Relaxed structures: Fm-3m SrO(100) on Pnma PbCl2(001)

10 cells of SrO(100) on 4 of PbCl2(001), with [011] along [100]; the film is strained by +3.9% and −0.6% in the plane and −0.7% along its normal. The learned potential PET-MAD placed the film on the substrate, for up to three pairs of terminations. DFT then relaxed up to 6 Å on each side of the interface, with the rest of the substrate held and the rest of the film rigid, and the same atoms of each slab alone.

The interface (64 Cl, 70 O, 32 Pb and 70 Sr atoms), relaxed in r2SCAN+rVV10:
236
Lattice="0 7.5669 0 -18.0959 0 0 0 0 48" pbc="T T F"
Cl -14.705 7.47 6.798
Cl -10.181 7.47 6.798
Cl -5.657 7.47 6.798
Cl -1.133 7.47 6.798
Cl -16.964 2.604 7.451
Cl -12.44 2.604 7.451
Cl -7.916 2.604 7.451
Cl -3.392 2.604 7.451
Pb -16.967 5.754 7.553
Pb -12.443 5.754 7.553
Pb -7.919 5.754 7.553
Pb -3.395 5.754 7.553
Pb -14.703 1.765 8.985
Pb -10.179 1.765 8.985
Pb -5.655 1.765 8.985
Pb -1.131 1.765 8.985
Cl -14.706 4.725 8.989
Cl -10.182 4.725 8.989
Cl -5.658 4.725 8.989
Cl -1.134 4.725 8.989
Cl -16.964 7.31 9.775
Cl -12.44 7.31 9.775
Cl -7.916 7.31 9.775
Cl -3.392 7.31 9.775
Cl -16.963 3.644 11.387
Cl -12.44 3.644 11.387
Cl -7.915 3.644 11.387
Cl -3.392 3.644 11.387
Pb -14.703 5.584 11.967
Pb -10.179 5.584 11.967
Pb -5.655 5.584 11.967
Pb -1.131 5.584 11.967
Cl -14.703 1.077 12.164
Cl -10.179 1.077 12.164
Cl -5.655 1.077 12.164
Cl -1.131 1.077 12.164
Cl -16.965 6.49 13.522
Cl -12.441 6.49 13.522
Cl -7.917 6.49 13.522
Cl -3.393 6.49 13.522
Pb -16.965 1.983 13.72
Pb -12.441 1.983 13.72
Pb -7.917 1.983 13.72
Pb -3.393 1.983 13.72
Cl -14.703 3.947 14.312
Cl -10.179 3.947 14.312
Cl -5.655 3.947 14.312
Cl -1.131 3.947 14.312
Cl -14.703 0.163 15.902
Cl -10.179 0.163 15.902
Cl -5.655 0.163 15.902
Cl -1.131 0.163 15.902
Pb -16.965 5.766 16.494
Pb -12.441 5.766 16.494
Pb -7.917 5.766 16.494
Pb -3.393 5.766 16.494
Cl -16.965 2.707 16.691
Cl -12.441 2.707 16.691
Cl -7.917 2.707 16.691
Cl -3.393 2.707 16.691
Cl -14.703 4.86 18.049
Cl -10.179 4.86 18.049
Cl -5.655 4.86 18.049
Cl -1.131 4.86 18.049
Pb -14.703 1.801 18.247
Pb -10.179 1.801 18.247
Pb -5.655 1.801 18.247
Pb -1.131 1.801 18.247
Cl -16.965 7.426 18.795
Cl -12.364 7.401 18.826
Cl -3.469 7.401 18.826
Cl -7.917 7.404 18.861
Cl -16.965 3.55 20.307
Cl -12.387 3.779 20.442
Cl -7.919 3.82 20.406
Cl -3.452 3.779 20.444
Pb -10.18 5.555 20.867
Pb -5.661 5.554 20.868
Cl -14.63 0.918 21.123
Cl -1.207 0.917 21.123
Pb -14.625 5.505 21.111
Pb -1.214 5.504 21.112
Cl -10.167 0.976 21.346
Cl -5.67 0.976 21.345
Pb -16.967 1.73 22.387
Cl -16.966 6.388 22.864
Cl -12.557 6.441 22.998
Cl -3.279 6.44 22.998
Cl -7.919 6.586 23.131
Pb -12.167 1.747 23.172
Pb -3.674 1.745 23.173
Pb -7.92 1.826 23.175
Cl -10.155 3.885 23.166
Cl -5.683 3.884 23.166
Cl -14.827 3.645 23.254
Cl -1.011 3.644 23.255
O -11.579 1.497 25.406
O -4.267 1.496 25.405
O -7.923 1.583 25.515
Sr -9.763 6.974 25.686
Sr -6.083 6.975 25.687
Sr -16.971 3.507 25.793
Sr -9.767 3.484 25.94
Sr -6.079 3.485 25.939
Sr -13.461 3.558 25.899
Sr -2.384 3.558 25.898
Sr -13.452 7.134 25.852
Sr -2.395 7.134 25.853
Sr -16.971 7.205 25.859
O -15.153 1.508 25.981
O -0.694 1.508 25.981
O -7.923 5.227 26.091
O -11.53 5.286 26.091
O -4.316 5.286 26.091
O -15.166 5.357 26.106
O -0.68 5.357 26.106
O -9.724 7.247 28.336
O -6.122 7.247 28.336
Sr -15.184 1.541 28.408
Sr -11.564 1.509 28.422
Sr -7.923 1.493 28.383
Sr -4.282 1.509 28.423
Sr -0.662 1.541 28.408
O -9.732 3.342 28.423
O -6.114 3.342 28.423
O -16.971 3.436 28.422
O -13.317 3.393 28.414
O -2.529 3.393 28.413
O -13.309 7.238 28.42
O -2.537 7.238 28.421
Sr -15.197 5.33 28.474
Sr -11.567 5.329 28.457
Sr -7.923 5.328 28.452
Sr -4.28 5.328 28.458
Sr -0.649 5.33 28.474
O -16.971 7.215 28.458
O -15.161 1.527 30.979
O -11.542 1.527 30.979
O -7.923 1.527 30.979
O -4.304 1.527 30.979
O -0.685 1.527 30.979
Sr -16.971 3.419 30.979
Sr -13.352 3.419 30.979
Sr -9.733 3.419 30.979
Sr -6.114 3.419 30.979
Sr -2.494 3.419 30.979
O -15.161 5.311 30.979
O -11.542 5.311 30.979
O -7.923 5.311 30.979
O -4.304 5.311 30.979
O -0.685 5.311 30.979
Sr -16.971 7.202 30.979
Sr -13.352 7.202 30.979
Sr -9.733 7.202 30.979
Sr -6.114 7.202 30.979
Sr -2.494 7.202 30.979
Sr -15.161 1.527 33.536
Sr -11.542 1.527 33.536
Sr -7.923 1.527 33.536
Sr -4.304 1.527 33.536
Sr -0.685 1.527 33.536
O -16.971 3.419 33.536
O -13.352 3.419 33.536
O -9.733 3.419 33.536
O -6.114 3.419 33.536
O -2.494 3.419 33.536
Sr -15.161 5.311 33.536
Sr -11.542 5.311 33.536
Sr -7.923 5.311 33.536
Sr -4.304 5.311 33.536
Sr -0.685 5.311 33.536
O -16.971 7.202 33.536
O -13.352 7.202 33.536
O -9.733 7.202 33.536
O -6.114 7.202 33.536
O -2.494 7.202 33.536
O -15.161 1.527 36.093
O -11.542 1.527 36.093
O -7.923 1.527 36.093
O -4.304 1.527 36.093
O -0.685 1.527 36.093
Sr -16.971 3.419 36.093
Sr -13.352 3.419 36.093
Sr -9.733 3.419 36.093
Sr -6.114 3.419 36.093
Sr -2.494 3.419 36.093
O -15.161 5.311 36.093
O -11.542 5.311 36.093
O -7.923 5.311 36.093
O -4.304 5.311 36.093
O -0.685 5.311 36.093
Sr -16.971 7.202 36.093
Sr -13.352 7.202 36.093
Sr -9.733 7.202 36.093
Sr -6.114 7.202 36.093
Sr -2.494 7.202 36.093
Sr -15.16 1.529 38.65
Sr -11.541 1.529 38.65
Sr -7.921 1.529 38.65
Sr -4.302 1.529 38.65
Sr -0.683 1.529 38.65
O -16.974 3.419 38.653
O -13.355 3.419 38.653
O -9.736 3.419 38.653
O -6.117 3.419 38.653
O -2.497 3.419 38.653
Sr -15.16 5.313 38.65
Sr -11.541 5.313 38.65
Sr -7.921 5.313 38.65
Sr -4.302 5.313 38.65
Sr -0.683 5.313 38.65
O -16.974 7.202 38.653
O -13.355 7.202 38.653
O -9.736 7.202 38.653
O -6.117 7.202 38.653
O -2.497 7.202 38.653
O -15.164 1.521 41.11
O -11.545 1.521 41.11
O -7.926 1.521 41.11
O -4.306 1.521 41.11
O -0.687 1.521 41.11
O -15.164 5.304 41.11
O -11.545 5.304 41.11
O -7.926 5.304 41.11
O -4.306 5.304 41.11
O -0.687 5.304 41.11
Sr -16.972 3.419 41.172
Sr -13.353 3.419 41.172
Sr -9.734 3.419 41.172
Sr -6.115 3.419 41.172
Sr -2.496 3.419 41.172
Sr -16.972 7.202 41.172
Sr -13.353 7.202 41.172
Sr -9.734 7.202 41.172
Sr -6.115 7.202 41.172
Sr -2.496 7.202 41.172

The strained slab of Fm-3m SrO(100) alone (70 O and 70 Sr atoms), relaxed in r2SCAN+rVV10:
140
Lattice="0 7.5669 0 -18.0959 0 0 0 0 28.8" pbc="T T F"
O -15.162 1.528 6.829
O -11.542 1.528 6.829
O -7.923 1.528 6.829
O -4.304 1.528 6.829
O -0.685 1.528 6.829
Sr -16.971 3.423 6.776
Sr -13.352 3.423 6.776
Sr -9.732 3.423 6.776
Sr -6.113 3.423 6.776
Sr -2.494 3.423 6.776
O -15.162 5.311 6.829
O -11.542 5.311 6.829
O -7.923 5.311 6.829
O -4.304 5.311 6.829
O -0.685 5.311 6.829
Sr -16.971 7.206 6.776
Sr -13.352 7.206 6.776
Sr -9.732 7.206 6.776
Sr -6.113 7.206 6.776
Sr -2.494 7.206 6.776
Sr -15.161 1.531 9.295
Sr -11.542 1.531 9.295
Sr -7.923 1.531 9.295
Sr -4.303 1.531 9.295
Sr -0.684 1.531 9.295
O -16.971 3.422 9.27
O -13.352 3.422 9.27
O -9.733 3.422 9.27
O -6.113 3.422 9.27
O -2.494 3.422 9.27
Sr -15.161 5.314 9.295
Sr -11.542 5.314 9.295
Sr -7.923 5.314 9.295
Sr -4.303 5.314 9.295
Sr -0.684 5.314 9.295
O -16.971 7.206 9.27
O -13.352 7.206 9.27
O -9.733 7.206 9.27
O -6.113 7.206 9.27
O -2.494 7.206 9.27
O -15.16 1.531 11.844
O -11.541 1.531 11.844
O -7.922 1.531 11.844
O -4.303 1.531 11.844
O -0.683 1.531 11.844
Sr -16.97 3.423 11.844
Sr -13.351 3.423 11.844
Sr -9.732 3.423 11.844
Sr -6.112 3.423 11.844
Sr -2.493 3.423 11.844
O -15.16 5.314 11.844
O -11.541 5.314 11.844
O -7.922 5.314 11.844
O -4.303 5.314 11.844
O -0.683 5.314 11.844
Sr -16.97 7.206 11.844
Sr -13.351 7.206 11.844
Sr -9.732 7.206 11.844
Sr -6.112 7.206 11.844
Sr -2.493 7.206 11.844
Sr -15.16 1.531 14.4
Sr -11.541 1.531 14.4
Sr -7.922 1.531 14.4
Sr -4.303 1.531 14.4
Sr -0.683 1.531 14.4
O -16.97 3.423 14.4
O -13.351 3.423 14.4
O -9.732 3.423 14.4
O -6.112 3.423 14.4
O -2.493 3.423 14.4
Sr -15.16 5.314 14.4
Sr -11.541 5.314 14.4
Sr -7.922 5.314 14.4
Sr -4.303 5.314 14.4
Sr -0.683 5.314 14.4
O -16.97 7.206 14.4
O -13.351 7.206 14.4
O -9.732 7.206 14.4
O -6.112 7.206 14.4
O -2.493 7.206 14.4
O -15.16 1.531 16.957
O -11.541 1.531 16.957
O -7.922 1.531 16.957
O -4.303 1.531 16.957
O -0.683 1.531 16.957
Sr -16.97 3.423 16.957
Sr -13.351 3.423 16.957
Sr -9.732 3.423 16.957
Sr -6.112 3.423 16.957
Sr -2.493 3.423 16.957
O -15.16 5.314 16.957
O -11.541 5.314 16.957
O -7.922 5.314 16.957
O -4.303 5.314 16.957
O -0.683 5.314 16.957
Sr -16.97 7.206 16.957
Sr -13.351 7.206 16.957
Sr -9.732 7.206 16.957
Sr -6.112 7.206 16.957
Sr -2.493 7.206 16.957
Sr -15.159 1.533 19.515
Sr -11.54 1.533 19.515
Sr -7.92 1.533 19.515
Sr -4.301 1.533 19.515
Sr -0.682 1.533 19.515
O -16.973 3.422 19.518
O -13.354 3.422 19.518
O -9.735 3.422 19.518
O -6.115 3.422 19.518
O -2.496 3.422 19.518
Sr -15.159 5.316 19.515
Sr -11.54 5.316 19.515
Sr -7.92 5.316 19.515
Sr -4.301 5.316 19.515
Sr -0.682 5.316 19.515
O -16.973 7.206 19.518
O -13.354 7.206 19.518
O -9.735 7.206 19.518
O -6.115 7.206 19.518
O -2.496 7.206 19.518
O -15.163 1.524 21.974
O -11.543 1.524 21.974
O -7.924 1.524 21.974
O -4.305 1.524 21.974
O -0.686 1.524 21.974
Sr -16.971 3.423 22.036
Sr -13.352 3.423 22.036
Sr -9.733 3.423 22.036
Sr -6.114 3.423 22.036
Sr -2.495 3.423 22.036
O -15.163 5.308 21.974
O -11.543 5.308 21.974
O -7.924 5.308 21.974
O -4.305 5.308 21.974
O -0.686 5.308 21.974
Sr -16.971 7.206 22.036
Sr -13.352 7.206 22.036
Sr -9.733 7.206 22.036
Sr -6.114 7.206 22.036
Sr -2.495 7.206 22.036
